Relaxed surfaces of Pd7Se2 (P21/c)

Miller indices refer to the conventional cell with roughly a = 5.5 Å, b = 5.4 Å, c = 9.4 Å, beta = 93.6°. A slab's termination, or an adsorbate's site, needn't be the most stable one. Unless it was free, the lattice is the bulk crystal's, which may come from another functional.

A (10-2) slab (84 Pd and 24 Se atoms), relaxed in RPBE with the first 40 atoms held:
108
Lattice="10.9261 0 0 0 14.4626 0 0 0 25.6525" pbc="T T F"
Pd 2.732 3.008 10.931
Pd 8.195 3.008 10.931
Pd 0 10.24 10.931
Pd 5.463 10.24 10.931
Pd 0.446 1.327 11.507
Pd 5.909 1.327 11.507
Pd 2.286 8.559 11.507
Pd 7.749 8.559 11.507
Pd 3.26 0.12 11.57
Pd 8.723 0.12 11.57
Pd 4.934 7.351 11.57
Pd 10.398 7.351 11.57
Pd 0.851 3.963 12.78
Pd 6.314 3.963 12.78
Se 1.493 6.435 12.766
Se 6.956 6.435 12.766
Pd 1.881 11.195 12.78
Pd 7.344 11.195 12.78
Se 1.239 13.667 12.766
Se 6.702 13.667 12.766
Se 4.224 2.59 12.887
Se 9.688 2.59 12.887
Pd 3.582 5.062 12.872
Pd 9.045 5.062 12.872
Se 3.97 9.821 12.887
Se 9.433 9.821 12.887
Pd 4.612 12.293 12.872
Pd 10.075 12.293 12.872
Pd 5.017 0.467 14.146
Pd 10.48 0.467 14.146
Pd 2.203 1.674 14.082
Pd 7.666 1.674 14.082
Pd 3.177 7.698 14.146
Pd 8.64 7.698 14.146
Pd 0.529 8.906 14.082
Pd 5.992 8.906 14.082
Pd 0 6.017 14.722
Pd 5.463 6.017 14.722
Pd 2.732 13.248 14.722
Pd 8.195 13.248 14.722
Pd 1.703 6.319 7.653
Se 8.458 6.927 7.653
Pd 1.029 13.551 7.653
Se 5.2 14.158 7.653
Se 0.386 2.901 7.793
Se 2.346 10.132 7.793
Pd 6.543 5.375 7.955
Pd 7.115 12.607 7.955
Pd 8.925 3.863 8.245
Se 4.073 6.042 8.202
Pd 4.733 11.094 8.245
Se 9.585 13.273 8.202
Pd 2.648 3.866 8.38
Pd 0.084 11.097 8.38
Pd 7.158 0.71 8.972
Pd 1.785 1.246 9.021
Se 6.61 3.118 9.039
Pd 6.499 7.942 8.972
Pd 0.946 8.478 9.021
Se 7.047 10.35 9.039
Pd 9.891 1.118 9.086
Pd 4.496 1.696 9.08
Pd 10.259 6.196 9.054
Pd 3.767 8.35 9.086
Pd 9.162 8.927 9.08
Pd 3.399 13.427 9.054
Pd 0.094 3.725 10.062
Pd 2.638 10.956 10.062
Pd 4.893 4.768 10.233
Pd 8.764 12 10.233
Pd 1.919 5.894 10.396
Pd 0.812 13.125 10.396
Pd 7.783 5.859 10.48
Pd 5.875 13.091 10.48
Pd 4.621 3.147 15.184
Pd 9.037 10.379 15.184
Pd 0.109 3.06 15.372
Pd 2.625 5.249 15.445
Pd 2.622 10.291 15.372
Pd 0.106 12.48 15.445
Pd 7.226 4.224 15.608
Pd 6.432 11.456 15.608
Pd 1.172 0.478 16.57
Pd 3.823 0.496 16.634
Se 7.33 1.939 16.567
Pd 1.56 7.709 16.57
Pd 9.835 7.728 16.634
Se 6.328 9.17 16.567
Pd 7.171 6.815 16.726
Pd 6.486 14.046 16.726
Pd 9.35 0.614 16.822
Pd 4.308 7.845 16.822
Pd 2.601 3.052 17.06
Pd 0.131 10.283 17.06
Pd 4.961 5.047 17.232
Pd 8.696 12.279 17.232
Pd 9.081 3.506 17.443
Pd 0.394 5.144 17.398
Pd 4.576 10.737 17.443
Pd 2.338 12.376 17.398
Se 0.357 2.436 17.823
Pd 5.33 2.407 17.772
Se 2.784 5.869 17.85
Pd 8.328 9.639 17.772
Se 2.374 9.667 17.823
Se 10.874 13.1 17.85
Se 9.04 5.922 18.057
Se 4.618 13.153 18.057

A (10-2) slab (84 Pd and 24 Se atoms), relaxed in RPBE with the first 54 atoms held:
108
Lattice="10.9261 0 0 0 14.4626 0 0 0 25.6525" pbc="T T F"
Pd 1.703 6.319 6.403
Se 8.458 6.927 6.403
Pd 1.029 13.551 6.403
Se 5.2 14.158 6.403
Se 0.386 2.901 6.543
Se 2.346 10.132 6.543
Pd 6.543 5.375 6.705
Pd 7.115 12.607 6.705
Pd 8.925 3.863 6.995
Se 4.073 6.042 6.952
Pd 4.733 11.094 6.995
Se 9.585 13.273 6.952
Pd 2.648 3.866 7.13
Pd 0.084 11.097 7.13
Pd 7.158 0.71 7.722
Pd 6.499 7.942 7.722
Pd 9.891 1.118 7.836
Pd 1.785 1.246 7.771
Pd 4.496 1.696 7.83
Se 6.61 3.118 7.789
Pd 10.259 6.196 7.804
Pd 3.767 8.35 7.836
Pd 0.946 8.478 7.771
Pd 9.162 8.927 7.83
Se 7.047 10.35 7.789
Pd 3.399 13.427 7.804
Pd 0.094 3.725 8.812
Pd 2.638 10.956 8.812
Pd 4.893 4.768 8.983
Pd 8.764 12 8.983
Pd 1.919 5.894 9.146
Pd 0.812 13.125 9.146
Pd 7.783 5.859 9.23
Pd 5.875 13.091 9.23
Pd 2.732 3.008 9.681
Pd 8.195 3.008 9.681
Pd 0 10.24 9.681
Pd 5.463 10.24 9.681
Pd 3.26 0.12 10.32
Pd 8.723 0.12 10.32
Pd 0.446 1.327 10.257
Pd 5.909 1.327 10.257
Pd 4.934 7.351 10.32
Pd 10.398 7.351 10.32
Pd 2.286 8.559 10.257
Pd 7.749 8.559 10.257
Pd 0.851 3.963 11.53
Pd 6.314 3.963 11.53
Se 1.493 6.435 11.516
Se 6.956 6.435 11.516
Pd 1.881 11.195 11.53
Pd 7.344 11.195 11.53
Se 1.239 13.667 11.516
Se 6.702 13.667 11.516
Pd 3.578 5.031 11.485
Pd 10.079 12.263 11.485
Se 4.155 2.492 11.593
Se 9.503 9.723 11.593
Se 9.681 2.601 11.685
Pd 9.067 5.025 11.746
Se 3.976 9.833 11.685
Pd 4.591 12.256 11.746
Pd 5.029 0.429 12.904
Pd 10.637 0.564 12.931
Pd 7.572 1.825 12.909
Pd 8.629 7.661 12.904
Pd 3.021 7.795 12.931
Pd 6.085 9.056 12.909
Pd 2.236 1.86 13.089
Pd 0.495 9.091 13.089
Pd 5.296 6.267 13.242
Pd 8.362 13.498 13.242
Pd 0.089 6.168 13.45
Pd 2.643 13.399 13.45
Pd 4.67 3.205 13.898
Pd 8.988 10.436 13.898
Pd 10.721 3.204 14.068
Pd 7.265 4.531 14.15
Pd 2.643 5.221 14.08
Pd 2.937 10.435 14.068
Pd 6.392 11.762 14.15
Pd 0.089 12.452 14.08
Pd 9.116 1.007 15.32
Se 6.951 2.32 15.34
Pd 7.204 7.077 15.294
Pd 4.542 8.238 15.32
Se 6.706 9.551 15.34
Pd 6.454 14.308 15.294
Pd 3.713 0.649 15.402
Pd 9.944 7.88 15.402
Pd 0.978 0.383 15.477
Pd 1.754 7.614 15.477
Pd 2.275 3.063 15.746
Pd 0.457 10.294 15.746
Pd 4.988 5.404 15.789
Pd 8.67 12.636 15.789
Pd 0.229 5.228 16.12
Pd 2.503 12.46 16.12
Pd 8.813 3.761 16.227
Pd 4.845 10.993 16.227
Se 0.009 2.427 16.493
Se 2.722 9.659 16.493
Pd 4.929 2.779 16.604
Se 2.709 5.511 16.566
Pd 8.728 10.01 16.604
Se 0.023 12.742 16.566
Se 8.941 6.17 16.805
Se 4.716 13.401 16.805

A (10-2) slab (84 Pd and 24 Se atoms), relaxed in RPBE with the first 54 atoms held:
108
Lattice="10.9261 0 0 0 14.4626 0 0 0 25.6525" pbc="T T F"
Se 9.04 5.922 6.346
Se 4.618 13.153 6.346
Se 0.357 2.436 6.579
Pd 5.33 2.407 6.631
Se 2.784 5.869 6.553
Pd 8.328 9.639 6.631
Se 2.374 9.667 6.579
Se 10.874 13.1 6.553
Pd 9.081 3.506 6.96
Pd 0.394 5.144 7.005
Pd 4.576 10.737 6.96
Pd 2.338 12.376 7.005
Pd 4.961 5.047 7.17
Pd 8.696 12.279 7.17
Pd 2.601 3.052 7.342
Pd 0.131 10.283 7.342
Pd 9.35 0.614 7.58
Pd 4.308 7.845 7.58
Pd 7.171 6.815 7.676
Pd 6.486 14.046 7.676
Pd 1.172 0.478 7.832
Pd 3.823 0.496 7.768
Se 7.33 1.939 7.835
Pd 1.56 7.709 7.832
Pd 9.835 7.728 7.768
Se 6.328 9.17 7.835
Pd 7.226 4.224 8.794
Pd 6.432 11.456 8.794
Pd 0.109 3.06 9.03
Pd 2.625 5.249 8.958
Pd 2.622 10.291 9.03
Pd 0.106 12.48 8.958
Pd 4.621 3.147 9.219
Pd 9.037 10.379 9.219
Pd 0 6.017 9.681
Pd 5.463 6.017 9.681
Pd 2.732 13.248 9.681
Pd 8.195 13.248 9.681
Pd 5.017 0.467 10.257
Pd 10.48 0.467 10.257
Pd 2.203 1.674 10.32
Pd 7.666 1.674 10.32
Pd 3.177 7.698 10.257
Pd 8.64 7.698 10.257
Pd 0.529 8.906 10.32
Pd 5.992 8.906 10.32
Se 4.224 2.59 11.516
Se 9.688 2.59 11.516
Pd 3.582 5.062 11.53
Pd 9.045 5.062 11.53
Se 3.97 9.821 11.516
Se 9.433 9.821 11.516
Pd 4.612 12.293 11.53
Pd 10.075 12.293 11.53
Pd 0.834 4.028 11.579
Se 6.933 6.419 11.601
Se 1.441 6.461 11.595
Pd 1.897 11.259 11.579
Se 6.725 13.65 11.601
Se 1.29 13.692 11.595
Pd 6.312 3.974 11.712
Pd 7.346 11.205 11.712
Pd 3.264 0.134 12.791
Pd 0.448 1.315 12.825
Pd 5.917 1.29 12.845
Pd 10.394 7.365 12.791
Pd 2.283 8.546 12.825
Pd 7.74 8.521 12.845
Pd 8.714 0.035 12.85
Pd 4.943 7.266 12.85
Pd 2.748 2.986 13.343
Pd 10.909 10.217 13.343
Pd 8.245 2.86 13.51
Pd 5.412 10.092 13.51
Pd 7.685 5.766 13.884
Pd 1.898 5.862 13.938
Pd 5.972 12.997 13.884
Pd 0.834 13.093 13.938
Pd 4.879 4.711 14.215
Pd 8.778 11.942 14.215
Pd 0.123 3.672 14.318
Pd 2.608 10.903 14.318
Pd 9.931 0.98 15.308
Pd 1.821 1.2 15.282
Pd 4.518 1.699 15.271
Pd 10.195 6.151 15.272
Pd 3.727 8.212 15.308
Pd 0.91 8.431 15.282
Pd 9.14 8.93 15.271
Pd 3.462 13.382 15.272
Pd 7.161 0.672 15.401
Se 6.646 3.091 15.387
Pd 6.497 7.904 15.401
Se 7.011 10.323 15.387
Pd 2.637 3.822 15.941
Pd 0.094 11.053 15.941
Pd 8.97 3.79 16.16
Pd 4.687 11.022 16.16
Se 4.07 5.944 16.28
Se 9.588 13.175 16.28
Pd 6.593 5.352 16.461
Pd 7.065 12.584 16.461
Se 0.408 2.803 16.574
Se 2.324 10.034 16.574
Pd 1.667 6.271 16.662
Se 8.471 6.949 16.729
Pd 1.065 13.503 16.662
Se 5.187 14.18 16.729

A (10-2) slab with S added as an adsorbate (84 Pd, 1 S and 24 Se atoms), relaxed in RPBE with the first 54 atoms held:
109
Lattice="10.9261 0 0 0 14.4626 0 0 0 25.6525" pbc="T T F"
Se 9.04 5.922 6.346
Se 4.618 13.153 6.346
Se 0.357 2.436 6.579
Pd 5.33 2.407 6.631
Se 2.784 5.869 6.553
Pd 8.328 9.639 6.631
Se 2.374 9.667 6.579
Se 10.874 13.1 6.553
Pd 9.081 3.506 6.96
Pd 0.394 5.144 7.005
Pd 4.576 10.737 6.96
Pd 2.338 12.376 7.005
Pd 4.961 5.047 7.17
Pd 8.696 12.279 7.17
Pd 2.601 3.052 7.342
Pd 0.131 10.283 7.342
Pd 9.35 0.614 7.58
Pd 4.308 7.845 7.58
Pd 7.171 6.815 7.676
Pd 6.486 14.046 7.676
Pd 1.172 0.478 7.832
Pd 3.823 0.496 7.768
Se 7.33 1.939 7.835
Pd 1.56 7.709 7.832
Pd 9.835 7.728 7.768
Se 6.328 9.17 7.835
Pd 7.226 4.224 8.794
Pd 6.432 11.456 8.794
Pd 0.109 3.06 9.03
Pd 2.625 5.249 8.958
Pd 2.622 10.291 9.03
Pd 0.106 12.48 8.958
Pd 4.621 3.147 9.219
Pd 9.037 10.379 9.219
Pd 0 6.017 9.681
Pd 5.463 6.017 9.681
Pd 2.732 13.248 9.681
Pd 8.195 13.248 9.681
Pd 5.017 0.467 10.257
Pd 10.48 0.467 10.257
Pd 2.203 1.674 10.32
Pd 7.666 1.674 10.32
Pd 3.177 7.698 10.257
Pd 8.64 7.698 10.257
Pd 0.529 8.906 10.32
Pd 5.992 8.906 10.32
Se 4.224 2.59 11.516
Se 9.688 2.59 11.516
Pd 3.582 5.062 11.53
Pd 9.045 5.062 11.53
Se 3.97 9.821 11.516
Se 9.433 9.821 11.516
Pd 4.612 12.293 11.53
Pd 10.075 12.293 11.53
Pd 1.858 11.271 11.46
Pd 0.844 4.048 11.622
Pd 6.303 3.963 11.59
Se 6.968 6.442 11.563
Se 1.392 6.54 11.628
Pd 7.324 11.174 11.646
Se 6.708 13.622 11.627
Se 1.28 13.741 11.6
Pd 8.741 0.053 12.837
Pd 5.053 7.301 12.839
Pd 5.784 1.204 12.874
Pd 0.393 1.437 12.927
Pd 7.817 8.484 12.922
Pd 10.329 7.137 13.027
Pd 3.104 -0.001 13.085
Pd 2.591 8.58 13.141
Pd 0.176 10.03 13.267
Pd 2.769 2.906 13.424
Pd 8.063 2.854 13.426
Pd 5.509 10.072 13.531
Pd 7.555 5.635 13.817
Pd 2.032 5.702 13.826
Pd 0.677 13.138 13.924
Pd 4.843 4.737 13.979
Pd 2.954 11.328 14.02
Pd 9.038 11.741 14.069
Pd 5.322 13.123 14.144
Pd 10.475 4.322 14.286
Se 6.24 3.069 15.204
Pd 9.159 9.277 15.21
Pd 9.733 1.747 15.308
Pd 0.793 8.158 15.274
Se 9.147 13.837 15.308
Pd 7.064 0.71 15.437
Pd 1.586 1.391 15.449
Pd 4.318 1.412 15.356
Pd 3.804 7.189 15.445
Pd 6.585 7.607 15.482
Pd 9.464 6.624 15.648
Se 2.802 9.508 15.644
Se 6.845 10.047 15.605
Pd 0.652 10.962 15.882
Pd 2.891 13.433 15.861
Pd 3.043 3.815 16.055
Pd 8.27 4.138 16.144
Pd 7.255 12.414 16.108
Pd 4.695 11.24 16.289
Se 0.417 3.312 16.404
Pd 1.056 5.725 16.408
Se 5.226 13.831 16.627
Pd 5.582 5.145 16.673
Pd 0.199 13.673 16.67
Se 7.698 6.279 17.289
Se 3.327 5.857 17.451
S 1.797 12.217 17.461

A (10-2) slab with S added as an adsorbate (84 Pd, 1 S and 24 Se atoms), relaxed in RPBE with the first 54 atoms held:
109
Lattice="10.9261 0 0 0 14.4626 0 0 0 25.6525" pbc="T T F"
Se 9.04 5.922 6.346
Se 4.618 13.153 6.346
Se 0.357 2.436 6.579
Pd 5.33 2.407 6.631
Se 2.784 5.869 6.553
Pd 8.328 9.639 6.631
Se 2.374 9.667 6.579
Se 10.874 13.1 6.553
Pd 9.081 3.506 6.96
Pd 0.394 5.144 7.005
Pd 4.576 10.737 6.96
Pd 2.338 12.376 7.005
Pd 4.961 5.047 7.17
Pd 8.696 12.279 7.17
Pd 2.601 3.052 7.342
Pd 0.131 10.283 7.342
Pd 9.35 0.614 7.58
Pd 4.308 7.845 7.58
Pd 7.171 6.815 7.676
Pd 6.486 14.046 7.676
Pd 1.172 0.478 7.832
Pd 3.823 0.496 7.768
Se 7.33 1.939 7.835
Pd 1.56 7.709 7.832
Pd 9.835 7.728 7.768
Se 6.328 9.17 7.835
Pd 7.226 4.224 8.794
Pd 6.432 11.456 8.794
Pd 0.109 3.06 9.03
Pd 2.625 5.249 8.958
Pd 2.622 10.291 9.03
Pd 0.106 12.48 8.958
Pd 4.621 3.147 9.219
Pd 9.037 10.379 9.219
Pd 0 6.017 9.681
Pd 5.463 6.017 9.681
Pd 2.732 13.248 9.681
Pd 8.195 13.248 9.681
Pd 5.017 0.467 10.257
Pd 10.48 0.467 10.257
Pd 2.203 1.674 10.32
Pd 7.666 1.674 10.32
Pd 3.177 7.698 10.257
Pd 8.64 7.698 10.257
Pd 0.529 8.906 10.32
Pd 5.992 8.906 10.32
Se 4.224 2.59 11.516
Se 9.688 2.59 11.516
Pd 3.582 5.062 11.53
Pd 9.045 5.062 11.53
Se 3.97 9.821 11.516
Se 9.433 9.821 11.516
Pd 4.612 12.293 11.53
Pd 10.075 12.293 11.53
Pd 1.887 11.255 11.504
Pd 0.849 4.048 11.629
Se 1.396 6.51 11.632
Pd 7.314 11.149 11.592
Se 1.245 13.651 11.629
Se 6.735 13.675 11.553
Pd 6.326 3.948 11.691
Se 6.92 6.388 11.679
Pd 4.788 7.331 12.633
Pd 3.192 0.121 12.747
Pd 8.73 0.117 12.78
Pd 0.528 1.418 12.791
Pd 7.69 8.525 12.828
Pd 2.203 8.666 12.845
Pd 5.795 1.237 12.901
Pd 10.351 7.418 12.871
Pd 0.032 10.357 13.347
Pd 2.84 3.026 13.401
Pd 8.256 2.941 13.537
Pd 5.37 10.083 13.6
Pd 6.582 12.706 13.81
Pd 2.07 5.988 13.926
Pd 7.999 5.823 13.956
Pd 0.411 13.293 14.012
Pd 5.095 4.85 14.226
Pd 2.618 11.198 14.247
Pd 8.505 10.706 14.345
Pd 0.37 3.621 14.496
Pd 6.118 7.634 15.003
Pd 4.474 13.816 15.069
Pd 9.899 1.312 15.213
Pd 7.129 0.81 15.261
Pd 1.827 1.241 15.339
Pd 10.499 6.122 15.335
Pd 3.512 8.5 15.329
Pd 4.57 2.108 15.429
Pd 0.7 8.643 15.369
Pd 8.806 13.138 15.385
Se 6.781 3.24 15.502
Pd 8.822 8.282 15.553
Se 6.728 9.85 15.738
Pd 2.867 4.127 15.944
Pd 10.885 11.304 15.991
Se 4.299 6.244 16.22
Pd 4.677 11.242 16.212
Pd 9.068 3.904 16.264
Pd 2.178 13.025 16.403
Se 6.507 13.107 16.364
Se 2.223 10.327 16.531
Pd 6.767 5.541 16.585
Se 10.779 13.86 16.577
S 3.449 0.532 16.758
Pd 1.892 6.556 16.756
Se 0.628 4.346 16.881
Se 8.927 6.44 17.187

A (10-2) slab (84 Pd and 24 Se atoms), relaxed in RPBE with the first 54 atoms held:
108
Lattice="10.9261 0 0 0 14.4626 0 0 0 25.6525" pbc="T T F"
Se 9.04 5.922 6.346
Se 4.618 13.153 6.346
Se 0.357 2.436 6.579
Pd 5.33 2.407 6.631
Se 2.784 5.869 6.553
Pd 8.328 9.639 6.631
Se 2.374 9.667 6.579
Se 10.874 13.1 6.553
Pd 9.081 3.506 6.96
Pd 0.394 5.144 7.005
Pd 4.576 10.737 6.96
Pd 2.338 12.376 7.005
Pd 4.961 5.047 7.17
Pd 8.696 12.279 7.17
Pd 2.601 3.052 7.342
Pd 0.131 10.283 7.342
Pd 9.35 0.614 7.58
Pd 4.308 7.845 7.58
Pd 7.171 6.815 7.676
Pd 6.486 14.046 7.676
Pd 1.172 0.478 7.832
Pd 3.823 0.496 7.768
Se 7.33 1.939 7.835
Pd 1.56 7.709 7.832
Pd 9.835 7.728 7.768
Se 6.328 9.17 7.835
Pd 7.226 4.224 8.794
Pd 6.432 11.456 8.794
Pd 0.109 3.06 9.03
Pd 2.625 5.249 8.958
Pd 2.622 10.291 9.03
Pd 0.106 12.48 8.958
Pd 4.621 3.147 9.219
Pd 9.037 10.379 9.219
Pd 0 6.017 9.681
Pd 5.463 6.017 9.681
Pd 2.732 13.248 9.681
Pd 8.195 13.248 9.681
Pd 5.017 0.467 10.257
Pd 10.48 0.467 10.257
Pd 2.203 1.674 10.32
Pd 7.666 1.674 10.32
Pd 3.177 7.698 10.257
Pd 8.64 7.698 10.257
Pd 0.529 8.906 10.32
Pd 5.992 8.906 10.32
Se 4.224 2.59 11.516
Se 9.688 2.59 11.516
Pd 3.582 5.062 11.53
Pd 9.045 5.062 11.53
Se 3.97 9.821 11.516
Se 9.433 9.821 11.516
Pd 4.612 12.293 11.53
Pd 10.075 12.293 11.53
Pd 1.9 11.3 11.54
Pd 0.848 4.037 11.588
Pd 6.338 3.961 11.561
Se 6.93 6.469 11.595
Se 1.304 13.774 11.568
Se 1.425 6.479 11.655
Pd 7.311 11.168 11.695
Se 6.728 13.622 11.685
Pd 3.202 0.143 12.889
Pd 8.753 0.091 12.915
Pd 5.886 1.297 12.854
Pd 0.411 1.433 12.929
Pd 4.952 7.221 12.913
Pd 2.351 8.538 12.856
Pd 7.793 8.484 12.923
Pd 10.413 7.209 13.018
Pd 0.094 10.139 13.263
Pd 2.733 2.989 13.383
Pd 8.133 2.924 13.46
Pd 5.412 10.037 13.575
Pd 7.579 5.684 13.833
Pd 0.726 13.128 13.847
Pd 4.96 4.555 13.937
Pd 2.307 5.869 13.907
Pd 5.418 13.149 14.049
Pd 8.994 11.9 14.095
Pd 10.583 4.421 14.22
Pd 2.683 10.941 14.258
Pd 9.119 9.4 15.178
Pd 4.393 1.516 15.295
Pd 9.801 1.775 15.315
Se 6.396 3.073 15.301
Pd 0.878 8.422 15.312
Pd 1.68 1.513 15.442
Pd 3.724 8.176 15.395
Pd 7.099 0.701 15.474
Pd 6.54 7.667 15.471
Pd 2.917 13.45 15.49
Se 9.195 13.85 15.516
Pd 9.506 6.778 15.6
Se 6.814 10.075 15.613
Pd 0.334 11.181 15.853
Pd 3.073 3.967 16.011
Pd 8.442 4.237 16.158
Pd 4.639 11.214 16.217
Pd 7.186 12.437 16.155
Pd 1.052 5.91 16.338
Se 0.457 3.455 16.356
Se 2.389 10.037 16.528
Se 5.082 13.836 16.545
Pd 5.688 5.211 16.56
Pd 0.416 13.841 16.552
Se 3.476 6.241 16.942
Se 7.776 6.39 17.251
